Relaxed structures from a DFT study of an ordered monolayer of the aminosilane C15H36N2Si (O-H* + R-SiMe2(NMe2) → O-SiMe2R* + HNMe2, R = 11-aminoundecyl) on α-cristobalite SiO2(101) with 4.9 single silanols per nm²; 2.45 molecules per nm², 2 per cell

They can include metastable forms, forms that only their symmetry keeps from distorting, and reference structures, such as a clean host or a free molecule. Many lattices were held, and may come from another functional. Learned potentials proposed many of the starting structures, and made any amorphous part.

A free molecule (15 C, 36 H, 2 N and 1 Si atoms), relaxed in rev-vdW-DF2:
54
pbc="F F F"
C 1.892 -1.152 -5.456
N 1.181 0.083 -5.746
C 1.842 0.857 -6.784
Si -0.556 0.148 -5.564
C -1.46 -0.838 -6.896
C -1.096 1.946 -5.664
C -1.001 -0.574 -3.88
C -0.349 0.117 -2.675
C -0.735 -0.511 -1.335
C -0.12 0.191 -0.124
C -0.521 -0.443 1.209
C 0.078 0.258 2.428
C -0.332 -0.38 3.755
C 0.26 0.322 4.977
C -0.149 -0.319 6.304
C 0.434 0.393 7.524
C 0.031 -0.256 8.844
N 0.595 0.486 9.98
H 2.934 -0.933 -5.156
H 1.413 -1.694 -4.628
H 1.94 -1.838 -6.331
H 1.89 0.319 -7.757
H 1.322 1.811 -6.949
H 2.882 1.089 -6.488
H -1.231 -0.452 -7.903
H -1.168 -1.901 -6.872
H -2.554 -0.792 -6.762
H -2.159 2.029 -5.382
H -0.997 2.358 -6.68
H -0.515 2.582 -4.979
H -2.104 -0.522 -3.788
H -0.764 -1.655 -3.867
H -0.631 1.187 -2.665
H 0.752 0.1 -2.785
H -0.434 -1.576 -1.334
H -1.838 -0.508 -1.237
H 0.983 0.185 -0.216
H -0.422 1.256 -0.127
H -0.215 -1.506 1.214
H -1.625 -0.442 1.294
H -0.229 1.322 2.424
H 1.181 0.258 2.346
H -0.024 -1.443 3.759
H -1.436 -0.381 3.834
H -0.05 1.384 4.974
H 1.364 0.327 4.898
H -1.253 -0.327 6.379
H 0.165 -1.379 6.309
H 0.114 1.45 7.537
H 1.538 0.402 7.449
H -1.068 -0.231 8.942
H 0.323 -1.328 8.823
H 1.618 0.446 9.958
H 0.303 0.076 10.868

A free molecule (15 C, 36 H, 2 N and 1 Si atoms), relaxed in rev-vdW-DF2:
54
pbc="F F F"
C 2.033 0.15 -6.789
N 0.678 -0.379 -6.739
C 0.133 -0.577 -8.073
Si -0.381 0.049 -5.416
C -0.97 1.839 -5.529
C -1.88 -1.083 -5.466
C 0.567 -0.191 -3.801
C -0.277 0.003 -2.532
C 0.52 -0.186 -1.239
C -0.312 0.02 0.027
C 0.483 -0.177 1.318
C -0.346 0.04 2.583
C 0.447 -0.16 3.875
C -0.383 0.063 5.139
C 0.407 -0.142 6.431
C -0.429 0.079 7.691
C 0.363 -0.116 8.979
N -0.499 0.074 10.152
H 2.448 0.261 -5.778
H 2.091 1.139 -7.295
H 2.693 -0.54 -7.348
H -0.873 -1.017 -8.023
H 0.773 -1.27 -8.649
H 0.067 0.368 -8.656
H -1.676 2.094 -4.722
H -1.485 2.024 -6.487
H -0.124 2.542 -5.466
H -2.514 -0.903 -6.347
H -2.509 -0.913 -4.577
H -1.581 -2.143 -5.471
H 1.008 -1.206 -3.806
H 1.421 0.511 -3.771
H -1.126 -0.705 -2.532
H -0.725 1.014 -2.529
H 0.959 -1.202 -1.23
H 1.375 0.516 -1.235
H -1.171 -0.678 0.018
H -0.745 1.038 0.019
H 1.346 0.515 1.324
H 0.911 -1.198 1.332
H -1.211 -0.65 2.576
H -0.771 1.062 2.57
H 0.868 -1.183 3.89
H 1.314 0.527 3.881
H -1.252 -0.622 5.131
H -0.801 1.087 5.125
H 1.276 0.542 6.439
H 0.824 -1.167 6.445
H -0.847 1.104 7.677
H -1.293 -0.608 7.701
H 0.751 -1.149 9.015
H 1.249 0.555 8.962
H -0.845 1.036 10.188
H 0.019 -0.085 11.018

A free molecule (15 C, 36 H, 2 N and 1 Si atoms), relaxed in rev-vdW-DF2:
54
pbc="F F F"
C -2.368 0.609 -5.43
N -1.276 -0.277 -5.788
C -1.669 -1.674 -5.746
Si 0.409 0.152 -5.656
C 0.573 2.016 -5.834
C 1.368 -0.699 -7.033
C 1.135 -0.399 -3.997
C 0.383 0.148 -2.775
C 0.929 -0.356 -1.437
C 0.177 0.192 -0.224
C 0.712 -0.327 1.11
C -0.037 0.224 2.324
C 0.5 -0.291 3.659
C -0.249 0.263 4.871
C 0.293 -0.242 6.208
C -0.464 0.312 7.414
C 0.086 -0.184 8.746
N -0.705 0.349 9.863
H -2.051 1.661 -5.467
H -2.761 0.407 -4.409
H -3.216 0.489 -6.132
H -1.996 -1.992 -4.731
H -0.836 -2.326 -6.05
H -2.512 -1.869 -6.436
H 0.122 2.372 -6.774
H 1.641 2.286 -5.852
H 0.112 2.569 -5.001
H 1.002 -0.381 -8.022
H 1.288 -1.797 -6.982
H 2.439 -0.448 -6.969
H 1.128 -1.506 -3.967
H 2.202 -0.108 -3.946
H 0.413 1.254 -2.779
H -0.688 -0.124 -2.848
H 0.888 -1.462 -1.425
H 2 -0.09 -1.358
H -0.895 -0.066 -0.313
H 0.228 1.297 -0.233
H 1.785 -0.071 1.198
H 0.661 -1.433 1.119
H -1.11 -0.034 2.237
H 0.012 1.329 2.312
H 0.449 -1.397 3.671
H 1.573 -0.034 3.744
H -0.203 1.368 4.853
H -1.321 0.002 4.788
H 1.365 0.022 6.29
H 0.247 -1.348 6.225
H -0.422 1.418 7.394
H -1.532 0.04 7.349
H 0.014 -1.285 8.783
H 1.168 0.066 8.805
H -0.635 1.37 9.892
H -0.356 0.003 10.759

A free molecule (15 C, 36 H, 2 N and 1 Si atoms), relaxed in rev-vdW-DF2:
54
pbc="F F F"
C -1.816 0.798 -6.753
N -1.123 0.02 -5.74
C -1.818 -1.22 -5.438
Si 0.61 0.127 -5.552
C 1.549 -0.827 -6.882
C 1.102 1.939 -5.643
C 1.065 -0.587 -3.867
C 0.375 0.079 -2.669
C 0.768 -0.531 -1.323
C 0.112 0.153 -0.124
C 0.511 -0.46 1.218
C -0.121 0.235 2.424
C 0.292 -0.38 3.761
C -0.327 0.315 4.974
C 0.093 -0.306 6.307
C -0.519 0.383 7.526
C -0.089 -0.254 8.853
N -0.636 0.348 10.073
H -2.842 1.043 -6.42
H -1.907 0.257 -7.721
H -1.292 1.746 -6.943
H -2.845 -1.011 -5.081
H -1.91 -1.888 -6.323
H -1.297 -1.778 -4.647
H 1.316 -0.442 -7.888
H 1.29 -1.898 -6.867
H 2.64 -0.748 -6.742
H 1.011 2.351 -6.66
H 0.492 2.559 -4.969
H 2.157 2.051 -5.342
H 2.164 -0.493 -3.763
H 0.869 -1.676 -3.858
H 0.614 1.159 -2.657
H -0.722 0.019 -2.792
H 0.506 -1.607 -1.322
H 1.869 -0.487 -1.211
H 0.378 1.228 -0.128
H -0.988 0.111 -0.234
H 1.613 -0.43 1.318
H 0.234 -1.531 1.227
H -1.223 0.202 2.33
H 0.154 1.307 2.413
H 0.012 -1.45 3.772
H 1.394 -0.352 3.849
H -0.047 1.385 4.965
H -1.43 0.287 4.889
H -0.187 -1.376 6.313
H 1.196 -0.28 6.388
H -1.623 0.355 7.454
H -0.235 1.452 7.53
H 1.012 -0.227 8.93
H -0.369 -1.322 8.852
H -0.372 1.334 10.135
H -1.658 0.319 10.06

A slab (26 C, 66 H, 2 N, 32 O and 18 Si atoms), relaxed in rev-vdW-DF2 with the first 20 atoms held:
144
Lattice="7.4545 -6.3459 0 5.4021 6.3459 0 0 0 48" pbc="T T F"
H 10.807 -0.359 1
H 7.08 2.814 1
H 5.457 -2.989 1.474
H 1.73 0.184 1.474
O 9.588 -2.071 2.332
O 5.86 1.102 2.332
Si 10.316 -0.631 2.355
Si 6.589 2.542 2.355
Si 5.981 -2.879 2.843
Si 2.254 0.294 2.843
O 9.267 0.518 2.774
O 5.539 3.691 2.774
O 7.454 -3.53 2.898
O 3.727 -0.357 2.898
Si 8.959 -3.156 3.345
O 6.11 -1.333 3.29
Si 5.232 0.017 3.345
O 2.383 1.84 3.29
O 11.533 -0.595 3.414
O 7.806 2.577 3.414
O 5.012 -3.671 3.896
O 1.287 -0.492 3.894
Si 9.104 1.71 3.869
Si 5.382 4.888 3.87
O 8.998 -2.499 4.832
O 5.196 0.67 4.847
O 8.898 1.062 5.346
O 5.233 4.27 5.368
O 7.747 -4.257 6.331
Si 8.441 -2.786 6.33
O 4.045 -1.079 6.44
Si 4.717 0.401 6.381
O 7.348 -1.651 6.734
Si 9.57 1.192 6.827
O 11.053 0.525 6.867
O 3.645 1.512 6.904
Si 5.866 4.439 6.863
O 7.338 3.76 7.002
O 4.347 -3.592 7.225
O 0.639 -0.342 7.281
Si 7.137 -5.368 7.354
O 9.671 -2.689 7.391
Si 3.475 -2.235 7.43
O 6.003 0.517 7.373
Si 7.226 -0.451 7.838
O 8.612 0.406 7.885
Si 3.497 2.788 7.915
O 4.85 3.699 7.893
O 7.026 -4.797 8.884
O 3.653 -1.772 8.981
O 6.957 -1.029 9.346
H 7.839 -4.634 9.396
H 6.053 -1.368 9.499
O 3.221 2.364 9.461
H 6.529 2.622 9.482
H 9.799 -0.938 9.566
H 8.063 1.772 9.821
H 0.936 -0.678 10.033
H 11.495 -0.871 10.108
C 7.371 2.546 10.188
Si 2.873 -2.183 10.426
C 10.481 -1.199 10.388
H 2.338 0.193 10.705
H 7.919 -3.012 10.794
C 1.747 -0.734 10.778
Si 2.952 3.333 10.827
H 5.262 -4.119 11.076
H 6.975 2.186 11.151
H 10.173 -0.607 11.267
C 8.696 -3.408 11.471
H 4.983 1.018 11.566
H 8.519 -4.48 11.651
H 4.98 -1.661 11.653
C 4.151 -2.382 11.794
H 1.292 -0.785 11.78
H 5.181 3.527 11.792
C 4.71 -3.803 11.982
H 9.277 1.824 12.09
C 4.27 2.992 12.121
H 8.563 -2.891 12.436
H 11.987 0.623 12.473
C 4.643 1.547 12.478
H 3.655 -2.06 12.734
H 6.759 -0.278 12.846
H 3.755 0.992 12.84
H 3.939 3.529 13.035
H 6.471 -3.224 13.088
C 5.627 -3.926 13.202
H 6.56 2.188 13.248
C 11.57 1.006 13.425
C 5.745 1.497 13.543
H 10.733 0.325 13.683
C 6.344 0.115 13.796
H 5.993 5.405 13.758
H 5.078 -3.593 14.104
H 8.638 -1.489 14.087
H 5.545 -0.592 14.095
H 8.086 -4.754 14.221
C 7.245 -5.416 14.509
H 5.345 1.909 14.489
H 8.198 0.891 14.596
C 5.73 5.86 14.733
H 7.759 3.967 14.848
C 7.439 0.13 14.866
C 8.13 -1.224 15.036
H 7.367 -2.01 15.2
H 2.343 0.124 15.222
H 4.929 5.222 15.154
H 10.408 -2.795 15.303
H 6.846 -5.026 15.465
C 1.555 -0.533 15.644
H 7.009 0.453 15.834
C 7.526 4.407 15.838
H 9.891 -0.453 16.045
H 9.52 2.472 15.97
H 4.167 -1.345 16.231
C 9.152 -1.267 16.173
C 9.88 -2.609 16.26
H 6.754 3.75 16.283
H 9.14 -3.426 16.358
H 4.74 2.197 16.468
H 1.296 -0.099 16.631
C 3.384 -1.97 16.707
C 9.331 2.967 16.939
H 8.634 -1.061 17.132
H 5.99 -2.798 17.222
H 4.152 4.487 17.332
C 4.196 2.322 17.422
H 8.564 2.351 17.45
C 3.433 3.648 17.409
H 3.474 1.484 17.477
H 3.161 -1.494 17.683
C 5.22 -3.39 17.751
N 5.731 -4.76 17.895
H 10.357 -2.563 18.372
H 5.329 0.144 18.416
N 5.963 0.949 18.448
H 10.436 0.99 18.352
H 6.573 -4.782 18.475
H 5.913 3.038 18.522
C 5.195 2.198 18.567
H 5.037 -2.879 18.724
H 6.572 0.814 19.258
H 4.653 2.296 19.532

A slab (26 C, 66 H, 2 N, 32 O and 18 Si atoms), relaxed in rev-vdW-DF2 with the first 20 atoms held:
144
Lattice="9.1294 3.173 0 1.6749 9.5189 0 0 0 48" pbc="T T F"
H 7.08 2.814 1
H 3.353 5.987 1
H 7.132 6.53 1.474
H 3.405 9.703 1.474
O 2.133 4.275 2.332
O 7.535 10.621 2.332
Si 6.589 2.542 2.355
Si 2.862 5.715 2.355
O 5.539 3.691 2.774
Si 7.656 6.64 2.843
O 1.812 6.864 2.774
Si 3.929 9.813 2.843
O 9.129 5.989 2.898
O 5.402 9.162 2.898
O 2.383 1.84 3.29
Si 1.505 3.19 3.345
O 7.785 8.186 3.29
Si 6.907 9.536 3.345
O 4.078 5.75 3.414
O 9.481 12.096 3.414
Si 5.378 4.887 3.874
O 6.691 5.847 3.895
Si 1.649 8.06 3.874
O 2.962 9.019 3.896
O 1.57 3.819 4.837
O 6.905 10.191 4.849
O 5.182 4.293 5.379
O 1.414 7.479 5.377
O 9.314 5.207 6.235
O 5.507 8.458 6.217
Si 0.907 3.502 6.278
Si 6.298 9.882 6.331
O 8.948 7.841 6.593
O 3.587 1.528 6.815
Si 5.711 4.491 6.911
Si 1.963 7.595 6.909
O 3.446 6.939 7.028
O 7.184 3.834 7.119
O 5.869 6.058 7.314
O 2.054 3.566 7.429
Si 8.738 4.205 7.396
Si 4.971 7.42 7.359
O 2.11 9.151 7.384
O 7.49 9.855 7.443
Si 8.795 8.945 7.792
Si 3.378 2.73 7.894
O 4.671 3.73 7.909
O 10.081 9.947 7.885
O 5.123 8.164 8.779
O 8.901 4.968 8.857
H 0.676 1.771 9.236
H 8.531 7.181 9.151
O 8.627 8.154 9.216
O 3.088 2.195 9.412
H 3.091 5.275 9.727
H 5.222 5.444 10.128
H 2.714 7.638 10.3
H 1.538 4.741 10.382
Si 5.133 7.925 10.436
H 5.775 3.236 10.48
H 6.444 9.991 10.549
C 2.621 4.767 10.583
H 6.807 6.109 10.574
C 5.723 6.187 10.761
H 3.113 9.29 10.75
Si 3.3 3.05 10.871
C 3.359 8.234 10.976
C 6.346 9.112 11.201
C 5.116 3.016 11.335
H 7.343 8.654 11.288
H 2.782 5.387 11.479
H 9.435 5.091 11.552
H 5.401 2.039 11.744
H 5.552 5.913 11.814
H 10.142 10.44 11.851
H 5.314 3.769 12.113
H 9.707 6.738 12.134
H 6.021 9.445 12.199
C 2.33 2.273 12.287
C 0.813 2.504 12.345
H 2.556 1.196 12.37
C 2.986 7.908 12.431
H 10.202 12.094 12.464
C 1.468 7.9 12.638
H 3.394 6.92 12.723
H 7.361 4.952 12.905
H 3.456 8.635 13.123
H 2.794 2.733 13.187
H 8.188 10.029 13.253
H 7.593 6.587 13.542
C 9.329 5.304 13.698
C 7.817 5.518 13.74
H 0.431 1.073 13.929
C 10.128 10.567 14.003
H 8.258 11.642 13.965
C 8.603 10.598 14.105
H 5.211 4.751 14.174
H 1.363 6.358 14.157
H 0.687 2.73 14.492
H 6.11 9.486 14.508
H 1.449 8.004 14.81
H 5.396 6.344 14.925
H 4.479 1.627 15.113
C 7.163 5.091 15.052
C 5.644 5.271 15.053
H 7.395 4.023 15.236
H 3.074 4.318 15.374
C 7.995 10.049 15.396
C 6.466 10.109 15.353
H 8.322 9.003 15.552
H 3.895 9.108 15.667
H 7.597 5.652 15.901
H 2.302 1.283 16.158
H 3.149 5.899 16.161
C 4.972 4.739 16.319
C 3.447 4.839 16.279
H 8.369 10.627 16.267
H 0.9 3.736 16.519
H 5.261 3.677 16.459
C 4.229 9.775 16.486
C 5.749 9.664 16.627
H 1.603 8.941 16.748
H 6.027 8.618 16.868
H 9.194 4.311 17.173
H 5.364 5.284 17.199
H 10.024 8.502 17.287
C 1.233 4.283 17.42
C 0.262 0.119 17.547
C 2.758 4.248 17.511
H 6.09 10.287 17.479
H 3.09 3.199 17.643
C 3.438 9.457 17.756
H 3.648 8.417 18.08
H 3.094 4.792 18.416
N 8.215 6.763 18.418
H 7.801 7.699 18.392
H 7.641 3.253 18.634
C 9.668 6.848 18.635
H 3.768 10.113 18.583
H 0.903 2.647 18.796
N 8.644 3.138 18.802
H 7.772 6.257 19.188
H 10.444 11.715 19.184
H 0.818 4.254 19.542

A slab (26 C, 66 H, 2 N, 32 O and 18 Si atoms), relaxed in rev-vdW-DF2 with the first 20 atoms held:
144
Lattice="7.4545 -6.3459 0 5.4021 6.3459 0 0 0 48" pbc="T T F"
H 10.807 -0.359 1
H 7.08 2.814 1
H 5.457 -2.989 1.474
H 1.73 0.184 1.474
O 9.588 -2.071 2.332
O 5.86 1.102 2.332
Si 10.316 -0.631 2.355
Si 6.589 2.542 2.355
Si 5.981 -2.879 2.843
Si 2.254 0.294 2.843
O 9.267 0.518 2.774
O 5.539 3.691 2.774
O 7.454 -3.53 2.898
O 3.727 -0.357 2.898
Si 8.959 -3.156 3.345
O 6.11 -1.333 3.29
Si 5.232 0.017 3.345
O 2.383 1.84 3.29
O 11.533 -0.595 3.414
O 7.806 2.577 3.414
O 5.016 -3.676 3.896
O 1.288 -0.5 3.895
Si 9.101 1.715 3.868
Si 5.376 4.887 3.868
O 8.973 -2.507 4.845
O 5.313 0.597 4.873
O 8.845 1.124 5.355
O 5.16 4.269 5.354
O 7.675 -4.295 6.269
Si 8.386 -2.832 6.325
O 3.947 -1.121 6.346
Si 4.722 0.309 6.362
O 3.672 1.506 6.703
O 7.32 -1.701 6.8
O 10.941 0.547 6.863
Si 9.473 1.247 6.853
Si 5.765 4.425 6.86
O 7.232 3.738 6.972
Si 7.035 -5.364 7.326
O 4.236 -3.554 7.336
O 0.511 -0.358 7.286
O 9.591 -2.809 7.426
Si 3.348 -2.19 7.418
O 5.86 0.32 7.542
Si 3.458 2.672 7.815
Si 7.203 -0.532 7.94
O 8.493 0.46 7.875
O 4.758 3.651 7.883
O 6.896 -4.739 8.825
O 3.382 -1.544 8.911
H 7.655 -4.333 9.279
O 3.131 2.062 9.297
O 7.125 -1.127 9.449
H 10.211 -1.357 9.459
H 7.072 2.262 9.629
H 3.72 1.378 9.663
H 5.591 4.794 9.948
H 1.059 -0.01 10.046
H 10.021 0.197 10.283
H 8.702 2.019 10.316
Si 2.629 -1.918 10.37
C 9.879 -0.889 10.397
C 7.763 2.584 10.427
C 6.395 5.327 10.477
H 8.736 -3.816 10.721
Si 8.114 -1.375 10.794
H 4.647 0.489 11.089
H 10.552 -1.236 11.199
H 7.032 -3.594 11.287
C 8.054 -3.18 11.31
H 2.907 0.678 11.415
H 7.309 2.315 11.393
H 6.088 5.434 11.53
H 4.681 -1.806 11.828
C 3.693 -1.312 11.801
C 3.836 0.219 11.799
H 6.753 0.391 11.851
C 7.437 -0.377 12.25
H 5.24 2.553 12.338
H 8.408 -3.242 12.357
H 3.501 2.819 12.39
H 9.251 0.807 12.456
H 3.158 -1.634 12.719
H 6.812 -1.041 12.879
C 4.344 2.396 12.971
C 8.519 0.299 13.11
C 4.123 0.891 13.145
H 11.647 -1.27 13.252
H 7.297 2.027 13.52
H 5.889 4.663 13.524
H 5.003 0.43 13.629
H 9.098 -0.461 13.671
H 3.264 0.712 13.822
H 9.738 2.56 13.985
C 4.889 4.647 14.001
C 7.964 1.344 14.08
H 6.689 -5.281 14.155
C 4.501 3.192 14.267
H 0.926 0.611 14.401
H 7.311 0.865 14.838
C 9.047 2.18 14.764
H 3.555 3.161 14.84
C 7.389 -5.714 14.898
H 5.267 2.717 14.911
H 7.786 3.927 14.879
H 7.223 -2.91 15.085
H 4.795 -1.71 15.22
C 4.908 5.548 15.233
H 8.909 -3.424 15.271
H 9.658 1.54 15.429
C 8.479 3.368 15.54
H 11.354 -0.786 15.69
C 7.934 -3.384 15.793
H 7.997 -0.713 16.013
H 2.879 -0.263 15.961
H 5.594 5.131 15.995
C 7.465 -4.801 16.122
C 4.138 -2.01 16.061
H 5.262 0.493 16.326
H 7.86 3.008 16.384
H 6.471 -4.76 16.609
N 8.625 -1.185 16.67
C 3.539 -0.757 16.701
H 4.791 -2.529 16.79
H 8.153 -5.252 16.863
H 3.335 1.985 16.94
C 8.079 -2.502 17.028
C 4.59 0.246 17.172
H 5.722 2.767 17.281
H 7.096 -2.447 17.546
H 2.881 -1.043 17.543
H 8.684 -0.581 17.494
H 8.783 -2.979 17.734
C 3.988 1.542 17.717
H 3.854 4.331 17.749
H 5.232 -0.22 17.946
C 5.04 2.571 18.128
H 3.329 1.31 18.576
C 4.444 3.901 18.577
H 5.668 2.156 18.942
N 5.511 4.858 18.91
H 5.125 5.787 19.092
H 3.734 3.719 19.414
H 6.001 4.567 19.759
